Relaxed surfaces of GaIr2O6 (P321)

Miller indices refer to the conventional cell with roughly a = 8.8 Å, c = 4.3 Å. A slab's termination, or an adsorbate's site, needn't be the most stable one. Unless it was free, the lattice is the bulk crystal's, which may come from another functional.

A (10-10) slab (6 Ga, 12 Ir and 36 O atoms), relaxed in r2SCAN:
54
Lattice="4.2506 0 0 0 8.6551 0 0 0 28.6643" pbc="T T F"
O 0.949 1.37 7.127
O 1.461 7.082 7.181
O 1.172 4.224 7.34
Ga 1.983 0.038 8.029
Ir 0.171 2.789 8.048
Ir 2.093 5.669 8.23
O 3.098 1.478 8.793
O 3.298 4.254 8.94
O 3.19 7.267 8.91
O 1.078 0.13 9.705
O 0.992 2.941 9.811
O 1.066 5.816 9.863
Ir 2.142 1.555 10.57
Ga 4.188 4.351 10.624
Ir 0.007 7.345 10.561
O 3.19 0.127 11.42
O 3.244 5.822 11.359
O 3.236 2.927 11.497
O 1.004 4.28 12.24
O 1.126 7.27 12.209
O 1.143 1.459 12.31
Ir 2.125 5.721 12.986
Ga 2.156 0.005 13.082
Ir 0.014 2.828 13.183
O 3.18 7.167 13.797
O 3.137 4.272 13.929
O 3.199 1.358 14.021
O 1.075 5.685 14.643
O 1.137 8.6 14.736
O 1.094 2.839 14.867
Ir 0.009 7.156 15.482
Ga 2.117 4.332 15.583
Ir 2.149 1.394 15.679
O 3.13 5.786 16.354
O 3.27 8.607 16.424
O 3.147 2.943 16.455
O 1.084 4.455 17.244
O 1.038 7.255 17.167
O 1.03 1.495 17.305
Ga 0.085 0.024 18.041
Ir 0.016 3.018 18.103
Ir 2.131 5.882 18.094
O 3.207 1.489 18.801
O 3.282 7.269 18.853
O 3.196 4.458 18.959
O 0.975 8.582 19.725
O 1.084 2.94 19.754
O 1.176 5.806 19.872
Ir 2.18 1.341 20.434
Ga 2.291 4.365 20.635
Ir 4.102 7.116 20.616
O 3.101 8.551 21.324
O 2.814 2.754 21.482
O 3.325 5.697 21.538

A (11-20) slab (12 Ga, 24 Ir and 72 O atoms, net moment 0.3 μB), relaxed in r2SCAN with the first 54 atoms held:
108
Lattice="4.2506 0 0 -0.0158 14.9684 0 0 0 30.3626" pbc="T T F"
O 3.243 1.659 11.488
O 1.118 3.347 11.493
Ga 2.145 4.993 11.549
Ga 2.09 9.976 11.549
O 3.117 11.622 11.493
O 0.992 13.309 11.488
Ga 0 0 11.55
O 3.174 6.635 11.685
O 1.06 8.333 11.685
Ir 2.123 2.394 12.934
O 3.171 4.054 12.915
O 1.064 10.914 12.915
Ir 2.112 12.575 12.934
O 1.002 0.776 13.013
O 1.115 5.766 13.01
O 3.119 9.202 13.01
O 3.233 14.193 13.013
Ir 2.117 7.484 13.114
O 1.071 3.202 14.383
Ir -0.003 4.89 14.379
Ir 4.238 10.079 14.379
O 3.164 11.767 14.383
Ir 0 0 14.547
O 3.124 1.616 14.477
O 3.236 6.597 14.483
O 0.999 8.371 14.483
O 1.111 13.353 14.477
O 3.125 4.138 15.82
O 1 5.825 15.815
O 3.235 9.144 15.815
O 1.11 10.831 15.82
Ga 2.097 2.491 15.877
Ga -0.008 7.484 15.878
Ga 2.137 12.477 15.877
O 1.068 0.849 16.012
O 3.167 14.119 16.012
O 1.072 3.43 17.243
O 3.163 11.538 17.243
O 3.127 1.718 17.338
Ir 2.119 5.09 17.261
O 3.24 6.709 17.341
O 0.994 8.26 17.341
Ir 2.115 9.878 17.261
O 1.108 13.25 17.338
Ir 2.125 0 17.442
Ir 4.246 2.595 18.707
O 3.172 4.283 18.71
O 1.063 10.686 18.71
Ir -0.011 12.374 18.707
O 1.007 0.887 18.811
O 1.118 5.869 18.805
O 3.116 9.1 18.805
O 3.228 14.082 18.811
Ir -0.008 7.484 18.875
O 2.885 4.155 7.109
O 1.088 6.059 7.144
O 3.146 8.91 7.144
O 1.35 10.813 7.109
O 1.212 0.942 7.3
O 3.023 14.027 7.3
Ga 2.078 2.538 7.397
Ga -0.008 7.484 7.419
Ga 2.157 12.431 7.397
O 0.924 3.496 8.562
Ir 2.02 5.123 8.553
Ir 2.215 9.846 8.553
O 3.31 11.473 8.562
Ir 2.125 0 8.715
O 3.194 1.686 8.666
O 1.041 13.282 8.666
O 3.216 6.671 8.756
O 1.019 8.297 8.756
O 3.074 4.254 10.001
O 1.161 10.714 10.001
O 1.031 0.914 10.147
Ir 4.226 2.596 10.065
Ir 0.009 12.372 10.065
O 3.204 14.054 10.147
O 1.108 5.887 10.169
O 3.127 9.082 10.169
Ir -0.008 7.484 10.265
Ga 0 0 20.135
O 3.242 1.666 20.169
O 1.133 3.346 20.175
Ga 2.139 4.994 20.159
Ga 2.096 9.974 20.159
O 3.102 11.622 20.175
O 0.993 13.303 20.169
O 3.156 6.634 20.352
O 1.079 8.335 20.352
O 3.17 4.028 21.519
O 1.064 10.94 21.519
O 1.012 0.784 21.606
O 1.095 5.834 21.605
O 3.14 9.135 21.605
O 3.223 14.185 21.606
Ir 2.111 2.399 21.695
Ir 2.124 12.57 21.695
Ir 2.117 7.484 21.85
Ir 4.234 4.901 22.842
Ir 0 10.068 22.842
Ir 0 0 23.031
O 1.054 3.348 23.014
O 3.181 11.621 23.014
O 3.101 1.492 23.148
O 3.192 6.462 23.099
O 1.043 8.507 23.099
O 1.134 13.477 23.148

A (21-30) slab (12 Ga, 24 Ir and 72 O atoms, net moment 1.2 μB), relaxed in r2SCAN with the first 45 atoms held:
108
Lattice="4.2506 0 0 -0.0158 22.8844 0 0 0 27.116" pbc="T T F"
Ga 2.113 1.658 11.281
Ir 0.004 16.809 11.318
Ir 2.133 9.381 11.358
O 1.088 3.305 11.464
O 1.008 18.507 11.549
O 1.015 10.996 11.583
O 3.188 4.973 11.779
O 3.251 12.509 11.87
O 3.248 20.239 11.879
Ga 2.161 6.567 12.219
Ir 2.131 14.083 12.26
Ir 0 21.907 12.296
O 1.084 0.686 12.611
O 1.131 8.178 12.59
O 1.079 15.708 12.597
O 3.143 2.257 12.821
O 3.133 17.407 12.829
O 3.252 9.836 12.924
Ir 0.011 3.866 13.054
Ir 2.127 19.121 13.051
Ga 0.008 11.471 13.166
O 1.134 5.448 13.427
O 1.01 13.085 13.536
O 1.126 20.797 13.472
O 3.187 6.987 13.823
O 3.132 14.742 13.858
O 3.182 22.46 13.896
Ir 0.012 8.64 14.148
Ga 2.105 16.373 14.111
Ir 2.141 1.212 14.189
O 1.08 18.021 14.295
O 1.022 2.827 14.413
O 1.016 10.338 14.38
O 3.18 19.688 14.61
O 3.259 4.34 14.7
O 3.256 12.071 14.709
Ga 2.153 21.283 15.05
Ir 2.139 5.915 15.091
Ir 0.008 13.738 15.126
O 1.139 0.009 15.421
O 1.087 7.539 15.427
O 1.076 15.402 15.442
O 3.141 9.239 15.66
O 3.135 16.973 15.652
O 3.26 1.667 15.755
O 3.19 18.584 7.254
Ir 0.089 20.084 7.598
O 1.2 21.593 7.715
O 2.78 15.8 8.009
O 3.247 0.547 8.203
Ir 2.224 17.489 8.547
Ir 0.028 2.057 8.666
O 1.048 3.654 8.747
O 3.336 13.065 8.912
O 1.051 19.034 8.885
O 3.214 5.684 9.122
O 3.246 20.613 9.1
Ir 2.167 22.248 9.312
Ga 2.309 14.606 9.38
Ir -0.001 7.166 9.673
O 1.125 0.947 9.77
O 1.083 16.291 9.752
O 1.093 8.695 9.869
O 3.154 2.751 10.048
O 3.182 10.434 10.039
Ir 2.142 4.427 10.144
O 3.211 18.004 10.15
Ir 4.134 12.022 10.233
Ga 0.038 19.655 10.424
O 1.18 13.547 10.543
O 1.113 6.001 10.698
O 1.026 21.27 10.684
O 3.138 0.034 10.993
O 3.202 15.14 10.98
O 3.225 7.76 11.18
Ir -0.003 18.592 15.842
Ir 2.14 10.917 15.94
Ga 4.211 3.284 15.973
O 1.102 20.164 16.248
O 0.986 4.878 16.294
O 1.078 12.591 16.295
O 3.076 21.749 16.724
O 3.082 6.584 16.762
O 3.294 14.352 16.753
Ir 0.009 0.47 16.969
Ga 1.919 8.131 17.028
O 1.081 2.138 17.139
O 1.186 9.81 17.127
Ir 2.182 15.944 17.063
O 1.02 17.521 17.174
O 3.266 3.928 17.522
O 3.053 11.597 17.505
O 3.202 19.118 17.466
Ga 2.17 13.175 17.717
Ir 0.136 5.584 17.913
Ir 2.016 20.615 17.992
O 1.337 14.713 18.293
O 0.942 22.244 18.316
O 0.932 7.195 18.357
O 3.246 1.17 18.487
O 3.128 16.606 18.642
Ga 4.219 18.059 18.631
Ir 2.073 2.842 18.651
O 1.112 4.453 19.068
O 1.062 19.431 19.167
Ga 2.16 0.104 19.582
O 2.885 21.311 19.591
O 1.479 1.763 20.111
